Relaxed surfaces of CsGaMnF7 (C2)

Miller indices refer to the conventional cell with roughly a = 10.8 Å, b = 20.3 Å, c = 7.6 Å, beta = 135.3°. A slab's termination, or an adsorbate's site, needn't be the most stable one. Unless it was free, the lattice is the bulk crystal's, which may come from another functional.

A (100) slab (12 Cs, 84 F, 12 Ga and 12 Mn atoms, net moment 48 μB), relaxed in r2SCAN with the first 68 atoms held:
120
Lattice="7.6623 0 0 0 20.3453 0 0 0 31.4345" pbc="T T F"
F 3.913 3.118 13.529
F 2.117 5.272 13.482
F 5.442 5.275 13.503
F 2.045 11.768 13.536
F 3.905 13.872 13.521
F 5.487 11.772 13.585
F 2.067 19.072 13.585
F 5.527 19.074 13.581
Mn 1.867 3.41 13.821
Mn 5.721 3.415 13.821
F 7.622 6.841 13.769
Ga 1.861 7.09 13.821
Ga 5.722 7.092 13.827
F 3.791 7.333 13.833
Mn 1.89 13.583 13.79
Mn 5.698 13.588 13.791
F 3.797 17.013 13.843
Ga 1.895 17.263 13.79
Ga 5.697 17.264 13.785
F 7.628 17.506 13.779
F 5.932 1.599 14.026
F 1.69 8.9 14.026
F 5.892 8.901 14.031
F 1.711 1.595 14.075
F 7.514 3.699 14.091
F 7.506 13.29 14.082
F 1.639 15.444 14.13
F 5.977 15.447 14.108
F 2.198 3.67 15.608
F 2.176 13.288 15.598
Cs 3.782 0.106 15.717
F 1.872 6.784 15.714
F 5.691 6.784 15.72
Cs 3.782 10.371 15.717
Cs 7.613 10.683 15.717
F 1.872 17.555 15.72
F 5.691 17.555 15.715
Cs 7.613 20.104 15.717
F 5.365 3.67 15.827
F 5.387 13.288 15.836
F 0.049 3.699 17.344
F 1.586 15.447 17.327
F 5.924 15.444 17.305
F 1.631 1.599 17.408
F 5.852 1.595 17.359
F 1.671 8.901 17.404
F 5.874 8.9 17.408
F 0.057 13.29 17.352
Mn 1.842 3.415 17.614
Mn 5.696 3.41 17.613
Ga 1.841 7.092 17.608
Ga 5.702 7.09 17.613
F 3.772 7.333 17.602
Mn 1.865 13.588 17.644
Mn 5.674 13.583 17.644
F 3.766 17.013 17.592
Ga 1.866 17.264 17.65
Ga 5.668 17.263 17.645
F 7.604 6.841 17.666
F 7.597 17.506 17.656
F 2.076 11.772 17.849
F 5.496 19.072 17.85
F 3.65 3.118 17.905
F 2.121 5.275 17.931
F 5.518 11.768 17.899
F 3.658 13.872 17.914
F 2.036 19.074 17.854
F 5.446 5.272 17.953
F 5.454 13.124 8.263
F 1.784 15.485 9.438
F 5.845 15.499 9.399
F 0.131 13.455 9.65
F 3.795 17.059 9.904
Mn 5.741 13.454 9.956
Mn 1.913 13.554 10.044
F 7.66 17.302 10.004
F 1.991 18.943 10.029
F 5.634 18.908 9.969
F 2.075 11.779 10.12
Ga 5.717 17.127 10.112
Ga 1.906 17.155 10.132
F 3.715 13.841 10.223
F 5.692 11.712 10.45
Cs 3.693 0.577 11.714
Cs 7.632 9.645 11.675
F 6.025 14.006 11.716
Cs 7.626 0.081 11.788
Cs 3.805 9.686 11.773
F 1.898 16.889 11.937
F 5.708 16.93 11.926
F 1.875 7.392 11.99
F 5.713 7.37 11.994
F 1.573 13.961 11.992
F 1.616 3 12.066
F 5.947 3 19.368
F 1.851 7.37 19.441
F 5.688 7.392 19.444
F 5.99 13.961 19.443
F 1.855 16.93 19.508
F 5.666 16.889 19.498
Cs 7.6 0.081 19.647
Cs 3.87 0.577 19.72
Cs 3.758 9.686 19.661
F 1.539 14.006 19.718
Cs 7.594 9.645 19.76
F 1.871 11.712 20.985
F 3.848 13.841 21.211
F 5.488 11.779 21.314
Ga 1.846 17.127 21.322
Ga 5.657 17.155 21.302
Mn 5.65 13.554 21.391
F 7.566 17.302 21.431
F 5.572 18.943 21.405
Mn 1.822 13.454 21.478
F 3.768 17.059 21.53
F 1.929 18.908 21.466
F 7.432 13.455 21.784
F 1.718 15.499 22.036
F 5.779 15.485 21.996
F 2.11 13.124 23.172

A (110) slab (8 Cs, 56 F, 8 Ga and 8 Mn atoms, net moment 32 μB), relaxed in r2SCAN with the first 32 atoms held:
80
Lattice="7.6623 0 0 -3.8064 10.8674 0 0 0 29.3443" pbc="T T F"
F 0.099 2.891 12.035
Mn 1.892 2.53 12.187
Mn 5.746 2.525 12.185
F 3.699 2.149 12.355
Cs 3.831 9.708 12.859
Cs 0 10 12.969
F 2.171 4.159 13.139
F 5.495 4.148 13.158
F -0.009 5.718 13.441
Ga -1.911 5.97 13.48
Ga 1.89 5.973 13.475
F 3.822 6.201 13.554
F 6.032 1.613 13.774
F -1.739 7.736 13.924
F 1.721 7.739 13.921
F 1.581 1.529 13.997
F 2.126 10.269 15.348
F 3.913 0.998 15.417
F -1.934 5.565 15.389
F 1.885 5.567 15.384
F -2.095 10.248 15.392
Mn 1.867 1.169 15.793
Mn 5.721 1.174 15.794
F -0.148 1.345 16.147
F 2.117 3.031 16.13
F 5.442 3.026 16.151
Cs 3.806 7.951 16.283
Cs -0.025 8.277 16.405
F -0.04 4.399 16.951
Ga 1.861 4.614 17.088
Ga 5.722 4.613 17.093
F 3.791 4.837 17.184
F 5.811 2.177 8.148
F 1.801 2.19 8.155
F 3.851 3.903 8.192
F -0.054 4.061 8.527
F -1.907 8.369 8.451
F 1.879 8.377 8.451
Mn 1.91 3.903 8.682
Mn 5.699 3.895 8.657
F 2.036 5.736 8.942
Cs 3.821 10.597 8.933
F 5.579 5.725 8.967
Cs -0.014 10.705 9.046
F -0.013 7.113 9.966
Ga -1.911 7.381 9.988
Ga 1.884 7.386 9.986
F 3.817 7.454 10.12
F 2.288 3.48 10.501
F 5.47 3.448 10.599
F -1.773 8.95 10.96
F 1.754 8.955 10.96
F 1.672 0.937 11.325
F 5.894 0.959 11.268
F -1.944 6.313 11.606
F 1.918 6.317 11.6
F 2.112 0.742 17.674
F 5.441 0.71 17.851
F 1.687 6.15 18.049
F -1.763 6.13 18.072
F -2.101 8.924 18.351
F 2.011 9.028 18.457
F 1.871 3.519 18.648
F 5.716 3.5 18.638
F 0.026 0.086 19.239
Mn -1.973 10.589 19.342
Mn 1.89 10.617 19.407
F -0.131 10.378 19.478
Cs 3.794 7.123 20.186
Ga 5.715 3.242 20.438
Cs -0.059 7.343 20.363
F 5.558 1.423 20.532
Ga 1.869 3.248 20.453
F 2.028 1.471 20.597
F -0.052 3.038 20.592
F 3.807 3.365 20.601
F -2.18 9.594 20.858
F 2.057 9.646 20.905
F 1.76 4.847 21.219
F 5.828 4.839 21.22

A (010) slab (8 Cs, 56 F, 8 Ga and 8 Mn atoms, net moment 32 μB), relaxed in r2SCAN with the first 44 atoms held:
80
Lattice="7.6466 0 0 -0.0497 7.6622 0 0 0 36.6329" pbc="T T F"
F 1.599 1.646 13.266
F 6.048 1.679 13.263
F 1.549 5.983 13.263
F 5.998 6.016 13.266
F 3.814 1.91 14.776
F 1.85 3.828 14.832
F 5.747 3.835 14.832
F 3.783 5.753 14.776
Ga 1.92 1.929 15.083
Ga 5.707 1.932 15.082
Ga 1.89 5.73 15.082
Ga 5.677 5.734 15.083
F 5.708 0.003 15.325
F 1.889 7.659 15.325
F -0.01 1.921 15.374
F 7.607 5.741 15.374
F 2.123 2.099 16.893
F 5.501 2.103 16.891
F 2.096 5.559 16.891
F 5.474 5.563 16.893
Cs 0 0 17.923
Cs -0.025 3.831 18.27
Cs 3.823 0 18.363
Cs 3.798 3.831 18.674
F 1.68 1.692 19.763
F 5.993 1.75 19.759
F 1.604 5.912 19.759
F 5.917 5.971 19.763
F 3.932 1.606 21.279
F 2.164 3.713 21.282
F 5.433 3.949 21.282
F 3.665 6.056 21.279
Mn 1.884 1.904 21.579
Mn 5.738 1.904 21.575
Mn 1.859 5.758 21.575
Mn 5.713 5.758 21.579
F 7.523 2.247 21.834
F 0.074 5.415 21.834
F 1.626 0.109 21.864
F 5.971 7.553 21.864
F 2.2 2.185 23.439
F 5.397 2.152 23.436
F 2.2 5.51 23.436
F 5.397 5.477 23.439
Cs -0.025 3.831 8.66
Cs 0 0 8.794
F 5.542 2.008 9.571
F 2.004 2.061 9.57
F 5.593 5.601 9.57
F 2.055 5.654 9.571
F 7.514 2.226 11.144
F 0.083 5.436 11.144
F 1.594 0.104 11.184
F 6.003 7.558 11.184
Mn 1.93 1.91 11.407
Mn 5.694 1.921 11.403
Mn 1.903 5.741 11.403
Mn 5.667 5.752 11.407
F 2.167 3.72 11.625
F 5.43 3.942 11.625
F 3.914 1.586 11.651
F 3.683 6.077 11.651
F 7.632 1.9 24.936
F -0.035 5.762 24.936
F 1.958 0.002 25.047
F 5.639 7.661 25.047
Ga 1.855 1.908 25.263
Ga 5.762 1.909 25.261
Ga 1.835 5.753 25.261
Ga 5.742 5.754 25.263
F 1.88 3.832 25.436
F 5.717 3.83 25.436
F 3.808 1.905 25.507
F 3.789 5.757 25.507
F 1.759 1.79 27.079
F 5.861 1.795 27.077
F 1.736 5.867 27.077
F 5.838 5.873 27.079
Cs 3.798 3.831 27.82
Cs 3.823 0 27.942
